Relaxed structures: Ti2SnN

Biaxial strain was applied to Ti2SnN in the (0001) plane. Positive strain is tensile. Indices refer to the conventional cell of the ordered crystal (P63/mmc). The atoms and the rest of the lattice relaxed, so that the only stress is the imposed one.

Ti2SnN (P63/mmc), relaxed in PBEsol (VASP):
{"group": "P6_3/mmc", "cell": {"a": 3.133, "c": 13.335}, "sites": [["N", "2a", 0, 0, 0], ["Sn", "2c", "1/3", "2/3", 0.25], ["Ti", "4f", "1/3", "2/3", 0.5784]]}

Ti2SnN (P63/mmc), relaxed in N12 (VASP):
{"group": "P6_3/mmc", "cell": {"a": 3.127, "c": 13.295}, "sites": [["N", "2a", 0, 0, 0], ["Sn", "2c", "1/3", "2/3", 0.25], ["Ti", "4f", "1/3", "2/3", 0.5778]]}

Ti2SnN (P63/mmc), -2% biaxial strain in the (0001) plane, relaxed in r2SCAN (VASP):
{"group": "P6_3/mmc", "cell": {"a": 3.094, "c": 13.727}, "sites": [["N", "2a", 0, 0, 0], ["Sn", "2c", "1/3", "2/3", 0.25], ["Ti", "4f", "1/3", "2/3", 0.582]]}

Ti2SnN (P63/mmc), -2% biaxial strain in the (0001) plane, relaxed in PBEsol (VASP):
{"group": "P6_3/mmc", "cell": {"a": 3.07, "c": 13.621}, "sites": [["N", "2a", 0, 0, 0], ["Sn", "2c", "1/3", "2/3", 0.25], ["Ti", "4f", "1/3", "2/3", 0.5815]]}

Ti2SnN (P63/mmc), -2% biaxial strain in the (0001) plane, relaxed in N12 (VASP):
{"group": "P6_3/mmc", "cell": {"a": 3.065, "c": 13.567}, "sites": [["N", "2a", 0, 0, 0], ["Sn", "2c", "1/3", "2/3", 0.25], ["Ti", "4f", "1/3", "2/3", 0.581]]}

Ti2SnN (P63/mmc), -1% biaxial strain in the (0001) plane, relaxed in r2SCAN (VASP):
{"group": "P6_3/mmc", "cell": {"a": 3.126, "c": 13.592}, "sites": [["N", "2a", 0, 0, 0], ["Sn", "2c", "1/3", "2/3", 0.25], ["Ti", "4f", "1/3", "2/3", 0.581]]}

Ti2SnN (P63/mmc), -1% biaxial strain in the (0001) plane, relaxed in PBEsol (VASP):
{"group": "P6_3/mmc", "cell": {"a": 3.101, "c": 13.482}, "sites": [["N", "2a", 0, 0, 0], ["Sn", "2c", "1/3", "2/3", 0.25], ["Ti", "4f", "1/3", "2/3", 0.5803]]}

Ti2SnN (P63/mmc), -1% biaxial strain in the (0001) plane, relaxed in N12 (VASP):
{"group": "P6_3/mmc", "cell": {"a": 3.096, "c": 13.403}, "sites": [["N", "2a", 0, 0, 0], ["Sn", "2c", "1/3", "2/3", 0.25], ["Ti", "4f", "1/3", "2/3", 0.579]]}

Ti2SnN (P63/mmc), +1% biaxial strain in the (0001) plane, relaxed in r2SCAN (VASP):
{"group": "P6_3/mmc", "cell": {"a": 3.189, "c": 13.341}, "sites": [["N", "2a", 0, 0, 0], ["Sn", "2c", "1/3", "2/3", 0.25], ["Ti", "4f", "1/3", "2/3", 0.578]]}

Ti2SnN (P63/mmc), +1% biaxial strain in the (0001) plane, relaxed in PBEsol (VASP):
{"group": "P6_3/mmc", "cell": {"a": 3.164, "c": 13.243}, "sites": [["N", "2a", 0, 0, 0], ["Sn", "2c", "1/3", "2/3", 0.25], ["Ti", "4f", "1/3", "2/3", 0.5775]]}

Ti2SnN (P63/mmc), +1% biaxial strain in the (0001) plane, relaxed in N12 (VASP):
{"group": "P6_3/mmc", "cell": {"a": 3.159, "c": 13.21}, "sites": [["N", "2a", 0, 0, 0], ["Sn", "2c", "1/3", "2/3", 0.25], ["Ti", "4f", "1/3", "2/3", 0.5771]]}

Ti2SnN (P63/mmc), +2% biaxial strain in the (0001) plane, relaxed in r2SCAN (VASP):
{"group": "P6_3/mmc", "cell": {"a": 3.221, "c": 13.261}, "sites": [["N", "2a", 0, 0, 0], ["Sn", "2c", "1/3", "2/3", 0.25], ["Ti", "4f", "1/3", "2/3", 0.5773]]}

Ti2SnN (P63/mmc), +2% biaxial strain in the (0001) plane, relaxed in PBEsol (VASP):
{"group": "P6_3/mmc", "cell": {"a": 3.195, "c": 13.162}, "sites": [["N", "2a", 0, 0, 0], ["Sn", "2c", "1/3", "2/3", 0.25], ["Ti", "4f", "1/3", "2/3", 0.5769]]}

Ti2SnN (P63/mmc), +2% biaxial strain in the (0001) plane, relaxed in N12 (VASP):
{"group": "P6_3/mmc", "cell": {"a": 3.19, "c": 13.131}, "sites": [["N", "2a", 0, 0, 0], ["Sn", "2c", "1/3", "2/3", 0.25], ["Ti", "4f", "1/3", "2/3", 0.5765]]}

Ti2SnN (P63/mmc), +2% biaxial strain in the (0001) plane, other dimensions held, relaxed in r2SCAN (VASP):
{"group": "P6_3/mmc", "cell": {"a": 3.221, "c": 13.432}, "sites": [["N", "2a", 0, 0, 0], ["Sn", "2c", "1/3", "2/3", 0.25], ["Ti", "4f", "1/3", "2/3", 0.5768]]}

Ti2SnN (P63/mmc), +2% biaxial strain in the (0001) plane, other dimensions held, relaxed in PBEsol (VASP):
{"group": "P6_3/mmc", "cell": {"a": 3.195, "c": 13.335}, "sites": [["N", "2a", 0, 0, 0], ["Sn", "2c", "1/3", "2/3", 0.25], ["Ti", "4f", "1/3", "2/3", 0.5764]]}

Ti2SnN (P63/mmc), +2% biaxial strain in the (0001) plane, other dimensions held, relaxed in N12 (VASP):
{"group": "P6_3/mmc", "cell": {"a": 3.19, "c": 13.295}, "sites": [["N", "2a", 0, 0, 0], ["Sn", "2c", "1/3", "2/3", 0.25], ["Ti", "4f", "1/3", "2/3", 0.576]]}
